Relaxed structures from a DFT study of interstitial K at the 30° Shockley partial in Si (Fd-3m)

They can include metastable forms and reference structures, such as a clean host or a free molecule. Learned potentials proposed many of the starting structures, and made any amorphous part.

The defect in the perfect supercell (KSi576, charge +1), relaxed in r2SCAN:
577
Lattice="20.0042 -18.8602 0 20.0042 18.8602 0 0 0 15.3993" pbc="T T T"
Si 20.003 -16.505 0
Si 22.226 -15.718 0
Si 15.558 -13.36 -0.001
Si 22.226 -13.36 -0.001
Si 17.78 -12.575 -0.001
Si 11.114 -10.214 0
Si 13.336 -9.43 -0.001
Si 13.335 -7.073 0
Si 8.894 -6.285 0.001
Si 35.556 -3.951 0.024
Si 8.891 -3.928 0.001
Si 15.556 -3.93 -0.001
Si 4.448 -3.14 0.003
Si 11.113 -3.143 0
Si 4.447 -0.783 0.001
Si 11.113 -0.786 0.001
Si 17.781 -0.79 0
Si 37.783 -0.792 0.003
Si -0.001 -0.003 0.003
Si 6.67 0.003 0.001
Si 13.335 -0.002 0.001
Si 6.67 2.361 0.001
Si 13.337 2.356 0.003
Si 20.005 2.354 0.003
Si 8.894 3.146 0.002
Si 15.562 3.134 0.001
Si 22.226 3.143 0
Si 35.562 3.142 -0.001
Si 8.895 5.506 0.003
Si 15.567 5.491 0.009
Si 22.23 5.5 0.006
Si 11.122 6.292 0.007
Si 17.788 6.278 0.015
Si 24.451 6.289 0.002
Si 17.797 8.635 0.027
Si 24.454 8.646 0.005
Si 11.132 8.659 0.023
Si 20.016 9.428 0.015
Si 26.675 9.434 0.002
Si 20.017 11.785 0.01
Si 26.677 11.79 0.003
Si 22.238 12.575 0.002
Si 22.23 14.933 0.004
Si 17.78 15.707 0.007
Si 13.417 9.258 0.178
Si 15.749 12.555 0.179
Si 13.992 11.324 1.22
Si 18.893 -15.717 1.925
Si 18.892 -13.36 1.923
Si 25.56 -13.359 1.924
Si 14.447 -12.574 1.923
Si 21.115 -12.574 1.923
Si 14.446 -10.216 1.924
Si 21.114 -10.217 1.921
Si 27.779 -10.218 1.923
Si 10.003 -9.428 1.925
Si 16.668 -9.431 1.923
Si 23.337 -9.43 1.918
Si 10.002 -7.071 1.926
Si 16.665 -7.074 1.922
Si 23.332 -7.073 1.912
Si 29.998 -7.087 1.896
Si 12.224 -6.286 1.924
Si 18.886 -6.289 1.919
Si 25.554 -6.284 1.904
Si 5.558 -3.927 1.928
Si 12.223 -3.929 1.925
Si 18.888 -3.932 1.921
Si 25.552 -3.927 1.91
Si 32.24 -3.917 1.897
Si 7.78 -3.143 1.927
Si 14.445 -3.145 1.924
Si 21.109 -3.144 1.917
Si 27.772 -3.136 1.908
Si 34.46 -3.137 1.937
Si 1.117 -0.781 1.928
Si 7.779 -0.786 1.926
Si 14.446 -0.788 1.926
Si 21.112 -0.787 1.922
Si 27.778 -0.779 1.911
Si 34.452 -0.78 1.923
Si 3.339 0.004 1.927
Si 10.001 -0.004 1.927
Si 16.67 -0.006 1.924
Si 23.333 0.002 1.917
Si 30 0.005 1.904
Si 36.676 0.001 1.926
Si 3.335 2.36 1.925
Si 10 2.352 1.928
Si 16.673 2.35 1.93
Si 23.337 2.359 1.924
Si 30.004 2.363 1.913
Si 36.674 2.358 1.924
Si 5.558 3.145 1.925
Si 12.223 3.132 1.93
Si 18.895 3.137 1.93
Si 25.558 3.147 1.92
Si 32.227 3.144 1.919
Si 12.23 5.487 1.937
Si 18.901 5.493 1.939
Si 25.561 5.504 1.926
Si 32.228 5.502 1.922
Si 7.78 6.285 1.926
Si 21.121 6.284 1.933
Si 27.782 6.293 1.922
Si 21.127 8.641 1.939
Si 27.785 8.649 1.926
Si 9.999 9.421 1.936
Si 23.347 9.431 1.932
Si 23.347 11.788 1.932
Si 25.567 12.577 1.927
Si 18.908 14.931 1.937
Si 21.126 15.724 1.931
Si 32.2 -6.266 1.972
Si 14.488 6.164 1.99
Si 16.716 9.398 1.978
Si 19.023 12.577 1.991
Si 14.53 8.49 2.062
Si 16.844 11.762 2.063
Si 20.005 -16.501 3.85
Si 22.228 -15.716 3.85
Si 15.558 -13.359 3.848
Si 22.226 -13.359 3.848
Si 17.781 -12.574 3.848
Si 24.448 -12.573 3.848
Si 11.114 -10.214 3.849
Si 17.779 -10.217 3.847
Si 24.445 -10.216 3.844
Si 13.336 -9.43 3.849
Si 20.002 -9.431 3.845
Si 26.668 -9.429 3.845
Si 13.333 -7.072 3.849
Si 19.997 -7.074 3.842
Si 26.662 -7.072 3.828
Si 15.553 -6.287 3.846
Si 22.217 -6.286 3.835
Si 28.885 -6.282 3.817
Si 15.555 -3.93 3.849
Si 22.219 -3.929 3.841
Si 28.889 -3.925 3.826
Si 17.777 -3.146 3.846
Si 24.44 -3.14 3.835
Si 31.11 -3.135 3.817
Si 24.443 -0.783 3.84
Si 31.113 -0.777 3.828
Si 20.001 -0.002 3.848
Si 26.665 0.007 3.835
Si 33.337 0.004 3.845
Si 26.669 2.363 3.843
Si 33.339 2.361 3.845
Si 22.225 3.144 3.85
Si 35.562 3.144 3.848
Si 28.89 3.152 3.837
Si 28.893 5.508 3.845
Si 31.117 6.289 3.846
Si 8.893 -6.286 3.852
Si 8.89 -3.929 3.852
Si 35.577 -3.928 3.86
Si 4.452 -3.139 3.855
Si 11.113 -3.145 3.851
Si 4.448 -0.783 3.853
Si 11.112 -0.789 3.852
Si 17.779 -0.789 3.851
Si 37.79 -0.784 3.851
Si 0.004 0.002 3.852
Si 6.67 0.001 3.852
Si 13.335 -0.007 3.853
Si 13.338 2.349 3.857
Si 6.668 2.358 3.851
Si 20.005 2.354 3.855
Si 8.891 3.141 3.852
Si 15.575 3.092 3.88
Si 15.595 5.431 3.908
Si 8.891 5.498 3.851
Si 22.23 5.5 3.857
Si 11.116 6.276 3.857
Si 17.801 6.262 3.877
Si 24.451 6.29 3.852
Si 11.117 8.632 3.859
Si 17.82 8.618 3.896
Si 24.455 8.646 3.857
Si 13.348 9.394 3.894
Si 20.035 9.422 3.877
Si 26.675 9.436 3.852
Si 13.368 11.765 3.857
Si 20.083 11.778 3.909
Si 26.675 11.792 3.854
Si 15.597 12.576 3.894
Si 22.282 12.576 3.882
Si 22.237 14.933 3.859
Si 17.794 15.719 3.858
Si 29.999 -7.075 5.738
Si 25.542 -6.283 5.746
Si 32.218 -6.279 5.733
Si 32.228 -3.921 5.738
Si 27.771 -3.135 5.748
Si 29.995 0.016 5.747
Si 18.893 -15.716 5.774
Si 18.891 -13.359 5.773
Si 25.559 -13.36 5.773
Si 14.447 -12.572 5.772
Si 21.114 -12.574 5.772
Si 14.447 -10.215 5.773
Si 21.111 -10.217 5.77
Si 27.779 -10.217 5.769
Si 10.004 -9.428 5.775
Si 16.669 -9.431 5.772
Si 23.332 -9.43 5.767
Si 10.003 -7.072 5.777
Si 16.662 -7.074 5.77
Si 23.323 -7.073 5.758
Si 12.224 -6.287 5.775
Si 18.882 -6.288 5.765
Si 5.561 -3.927 5.781
Si 12.223 -3.93 5.776
Si 18.886 -3.931 5.771
Si 25.55 -3.926 5.756
Si 7.782 -3.142 5.778
Si 14.445 -3.147 5.776
Si 21.107 -3.143 5.765
Si 34.451 -3.138 5.771
Si 1.114 -0.784 5.777
Si 7.78 -0.785 5.777
Si 14.447 -0.791 5.779
Si 21.11 -0.786 5.771
Si 27.776 -0.778 5.757
Si 34.451 -0.781 5.769
Si 3.336 0.002 5.777
Si 10.003 -0.001 5.777
Si 16.674 -0.021 5.788
Si 23.331 0.003 5.765
Si 36.675 0.002 5.774
Si 16.682 2.329 5.802
Si 3.334 2.359 5.775
Si 10.002 2.355 5.777
Si 23.336 2.36 5.773
Si 30.001 2.372 5.76
Si 36.674 2.359 5.773
Si 5.556 3.143 5.775
Si 12.226 3.136 5.781
Si 18.898 3.131 5.787
Si 25.557 3.149 5.768
Si 32.226 3.149 5.768
Si 12.228 5.492 5.783
Si 18.908 5.487 5.799
Si 25.561 5.506 5.775
Si 32.228 5.505 5.771
Si 7.778 6.286 5.774
Si 14.456 6.263 5.795
Si 21.127 6.28 5.79
Si 27.781 6.297 5.768
Si 14.464 8.619 5.814
Si 21.135 8.636 5.8
Si 27.785 8.652 5.775
Si 9.998 9.429 5.771
Si 16.682 9.422 5.8
Si 23.353 9.43 5.789
Si 16.7 11.782 5.815
Si 23.37 11.787 5.804
Si 18.919 12.574 5.796
Si 25.583 12.577 5.791
Si 18.903 14.931 5.783
Si 21.124 15.719 5.782
Si 28.859 -6.279 7.645
Si 31.098 -3.112 7.645
Si 13.355 11.775 7.586
Si 20.003 -16.502 7.699
Si 22.226 -15.717 7.7
Si 15.558 -13.357 7.697
Si 22.224 -13.36 7.698
Si 17.78 -12.574 7.698
Si 24.446 -12.574 7.697
Si 11.115 -10.214 7.7
Si 17.779 -10.217 7.697
Si 24.442 -10.218 7.692
Si 13.337 -9.429 7.699
Si 20.001 -9.432 7.695
Si 26.662 -9.429 7.689
Si 13.335 -7.073 7.7
Si 19.987 -7.075 7.688
Si 26.643 -7.072 7.668
Si 8.899 -6.285 7.707
Si 15.557 -6.288 7.698
Si 22.202 -6.286 7.678
Si 8.892 -3.928 7.703
Si 15.556 -3.931 7.7
Si 22.215 -3.929 7.688
Si 28.881 -3.92 7.67
Si 35.565 -3.926 7.695
Si 17.78 -3.152 7.702
Si 4.449 -3.141 7.705
Si 11.114 -3.143 7.702
Si 24.434 -3.137 7.679
Si 4.446 -0.784 7.702
Si 11.113 -0.786 7.702
Si 17.784 -0.798 7.71
Si 24.44 -0.781 7.687
Si 31.107 -0.759 7.668
Si 37.786 -0.784 7.699
Si 0.001 0.001 7.701
Si 6.669 0.001 7.702
Si 13.336 -0.003 7.704
Si 20.003 -0.005 7.702
Si 26.66 0.011 7.679
Si 33.336 0.009 7.689
Si 6.667 2.358 7.7
Si 13.338 2.354 7.707
Si 20.008 2.351 7.71
Si 26.667 2.367 7.69
Si 33.339 2.365 7.693
Si 8.89 3.143 7.701
Si 15.561 3.136 7.715
Si 22.229 3.141 7.704
Si 35.562 3.146 7.697
Si 28.885 3.166 7.679
Si 8.889 5.5 7.699
Si 15.565 5.494 7.724
Si 22.235 5.497 7.713
Si 28.891 5.517 7.691
Si 11.112 6.284 7.702
Si 17.787 6.281 7.717
Si 24.455 6.288 7.705
Si 31.118 6.29 7.697
Si 11.111 8.641 7.694
Si 17.791 8.639 7.724
Si 24.459 8.644 7.712
Si 13.335 9.423 7.716
Si 20.012 9.429 7.718
Si 26.679 9.433 7.706
Si 20.013 11.786 7.725
Si 26.685 11.79 7.713
Si 15.566 12.578 7.716
Si 22.236 12.575 7.716
Si 22.231 14.932 7.707
Si 17.784 15.719 7.702
Si 32.172 -6.246 9.396
Si 18.892 -15.717 9.624
Si 18.891 -13.36 9.623
Si 25.557 -13.36 9.622
Si 14.448 -12.572 9.623
Si 21.113 -12.575 9.623
Si 14.448 -10.215 9.624
Si 21.112 -10.219 9.621
Si 27.773 -10.216 9.615
Si 10.006 -9.428 9.627
Si 16.67 -9.431 9.623
Si 23.334 -9.431 9.618
Si 29.993 -9.427 9.607
Si 10.009 -7.071 9.629
Si 16.667 -7.074 9.623
Si 23.3 -7.074 9.599
Si 29.964 -7.07 9.56
Si 12.229 -6.286 9.627
Si 18.889 -6.292 9.621
Si 25.507 -6.28 9.575
Si 5.558 -3.927 9.63
Si 12.225 -3.929 9.626
Si 18.89 -3.936 9.624
Si 25.539 -3.923 9.601
Si 32.212 -3.89 9.561
Si 7.781 -3.142 9.628
Si 14.447 -3.144 9.626
Si 21.11 -3.146 9.618
Si 27.756 -3.125 9.587
Si 34.444 -3.131 9.607
Si 1.11 -0.785 9.627
Si 7.779 -0.784 9.627
Si 14.447 -0.787 9.628
Si 21.114 -0.789 9.624
Si 27.77 -0.768 9.602
Si 34.447 -0.775 9.616
Si 3.334 0.001 9.627
Si 10.002 0.001 9.627
Si 16.669 -0.003 9.631
Si 23.335 0 9.618
Si 29.981 0.047 9.576
Si 36.673 0.003 9.622
Si 3.332 2.358 9.625
Si 10.001 2.359 9.627
Si 16.671 2.356 9.638
Si 23.339 2.357 9.626
Si 29.994 2.393 9.601
Si 36.673 2.36 9.622
Si 5.555 3.143 9.625
Si 12.225 3.143 9.629
Si 18.894 3.141 9.633
Si 25.56 3.147 9.62
Si 32.228 3.147 9.619
Si 12.225 5.501 9.628
Si 18.897 5.498 9.64
Si 25.565 5.503 9.628
Si 32.23 5.504 9.623
Si 7.775 6.287 9.622
Si 14.445 6.29 9.643
Si 21.119 6.286 9.635
Si 27.785 6.291 9.624
Si 21.121 8.643 9.641
Si 27.788 8.647 9.629
Si 16.673 9.429 9.646
Si 23.343 9.431 9.635
Si 23.341 11.789 9.64
Si 18.89 12.575 9.644
Si 25.564 12.576 9.633
Si 18.893 14.932 9.629
Si 21.117 15.718 9.63
Si 14.45 8.652 9.652
Si 16.664 11.784 9.652
Si 13.284 11.825 11.251
Si 20.002 -16.503 11.549
Si 22.225 -15.718 11.55
Si 15.559 -13.358 11.549
Si 22.224 -13.362 11.548
Si 17.781 -12.574 11.549
Si 24.446 -12.576 11.548
Si 17.78 -10.217 11.548
Si 24.446 -10.22 11.546
Si 13.338 -9.43 11.549
Si 20.003 -9.433 11.547
Si 26.668 -9.43 11.542
Si 19.998 -7.076 11.546
Si 26.585 -7.076 11.493
Si 15.558 -6.288 11.549
Si 22.218 -6.287 11.54
Si 28.789 -6.271 11.457
Si 15.557 -3.931 11.55
Si 22.22 -3.931 11.542
Si 28.861 -3.905 11.51
Si 35.559 -3.919 11.534
Si 17.78 -3.147 11.548
Si 24.439 -3.141 11.535
Si 31.067 -3.049 11.458
Si 24.445 -0.784 11.541
Si 37.782 -0.784 11.548
Si 31.09 -0.703 11.494
Si 20.003 -0.002 11.549
Si 26.665 0.007 11.535
Si 33.338 0.003 11.543
Si 26.67 2.363 11.544
Si 33.342 2.361 11.547
Si 35.564 3.146 11.548
Si 28.891 3.151 11.541
Si 8.887 5.504 11.548
Si 28.895 5.507 11.548
Si 31.119 6.288 11.548
Si 11.103 8.645 11.533
Si 11.116 -10.215 11.55
Si 13.337 -7.073 11.551
Si 8.895 -6.285 11.552
Si 8.892 -3.927 11.552
Si 4.446 -3.141 11.554
Si 11.114 -3.142 11.551
Si 4.445 -0.784 11.552
Si 11.114 -0.784 11.551
Si 17.782 -0.791 11.551
Si -0.002 0 11.551
Si 6.668 0.002 11.551
Si 13.336 0.001 11.552
Si 6.667 2.359 11.55
Si 13.336 2.359 11.555
Si 20.006 2.355 11.555
Si 8.89 3.145 11.551
Si 15.557 3.146 11.562
Si 22.227 3.143 11.551
Si 15.558 5.508 11.569
Si 22.231 5.5 11.557
Si 11.111 6.286 11.55
Si 17.783 6.285 11.565
Si 24.452 6.288 11.552
Si 17.786 8.642 11.568
Si 24.454 8.645 11.557
Si 20.008 9.43 11.566
Si 26.676 9.433 11.553
Si 13.308 9.464 11.56
Si 19.998 11.787 11.57
Si 26.678 11.79 11.554
Si 15.518 12.589 11.56
Si 22.225 12.575 11.563
Si 22.226 14.932 11.555
Si 17.781 15.72 11.551
Si 31.532 -5.794 12.294
Si 29.88 -7.063 13.381
Si 32.178 -3.814 13.382
Si 27.767 -3.132 13.45
Si 18.89 -15.721 13.475
Si 18.89 -13.362 13.474
Si 25.563 -13.355 13.473
Si 14.447 -12.573 13.473
Si 21.113 -12.576 13.473
Si 14.447 -10.216 13.474
Si 21.113 -10.219 13.472
Si 27.795 -10.206 13.475
Si 10.004 -9.428 13.475
Si 16.669 -9.431 13.473
Si 23.335 -9.431 13.469
Si 10.004 -7.071 13.476
Si 16.667 -7.074 13.473
Si 23.327 -7.074 13.466
Si 12.225 -6.286 13.475
Si 18.888 -6.289 13.47
Si 25.546 -6.284 13.455
Si 5.558 -3.926 13.477
Si 12.224 -3.929 13.475
Si 18.89 -3.932 13.472
Si 25.548 -3.927 13.458
Si 34.449 -3.169 13.466
Si 7.781 -3.141 13.476
Si 14.446 -3.144 13.474
Si 21.111 -3.144 13.468
Si 1.11 -0.785 13.476
Si 7.78 -0.783 13.476
Si 14.447 -0.787 13.476
Si 21.113 -0.787 13.472
Si 27.776 -0.776 13.459
Si 34.445 -0.8 13.475
Si 3.334 0.001 13.476
Si 10.003 0.002 13.476
Si 16.67 -0.006 13.475
Si 23.334 0.001 13.467
Si 29.997 0.012 13.456
Si 36.669 -0.007 13.475
Si 16.673 2.35 13.478
Si 3.334 2.359 13.475
Si 10.002 2.361 13.476
Si 23.338 2.358 13.474
Si 30.002 2.367 13.468
Si 36.67 2.353 13.474
Si 5.558 3.146 13.475
Si 12.225 3.146 13.479
Si 18.894 3.14 13.48
Si 25.559 3.147 13.47
Si 32.228 3.145 13.47
Si 12.222 5.506 13.478
Si 18.898 5.497 13.486
Si 25.562 5.503 13.476
Si 32.229 5.502 13.473
Si 7.784 6.293 13.475
Si 14.438 6.304 13.491
Si 21.119 6.285 13.482
Si 27.784 6.292 13.473
Si 21.122 8.643 13.486
Si 27.786 8.648 13.476
Si 14.45 8.676 13.514
Si 10.026 9.441 13.465
Si 16.682 9.423 13.502
Si 23.343 9.432 13.481
Si 16.642 11.776 13.514
Si 23.348 11.789 13.48
Si 18.875 12.578 13.492
Si 25.568 12.577 13.477
Si 18.888 14.933 13.479
Si 21.115 15.717 13.48
K 13.124 11.94 14.155
Si 24.449 -12.573 15.398
Si 17.78 -10.218 15.397
Si 24.449 -10.216 15.393
Si 20.002 -9.432 15.396
Si 26.674 -9.427 15.395
Si 19.997 -7.075 15.395
Si 26.669 -7.071 15.378
Si 15.556 -6.287 15.397
Si 22.217 -6.287 15.39
Si 28.891 -6.269 15.369
Si 22.22 -3.93 15.392
Si 28.876 -3.917 15.377
Si 17.779 -3.147 15.396
Si 24.441 -3.141 15.386
Si 31.099 -3.146 15.37
Si 24.445 -0.784 15.391
Si 31.114 -0.784 15.379
Si 20.002 -0.002 15.397
Si 26.666 0.005 15.387
Si 33.337 -0.003 15.396
Si 26.669 2.362 15.394
Si 33.339 2.357 15.394
Si 28.891 3.151 15.392
Si 28.894 5.507 15.397
Si 31.117 6.289 15.397
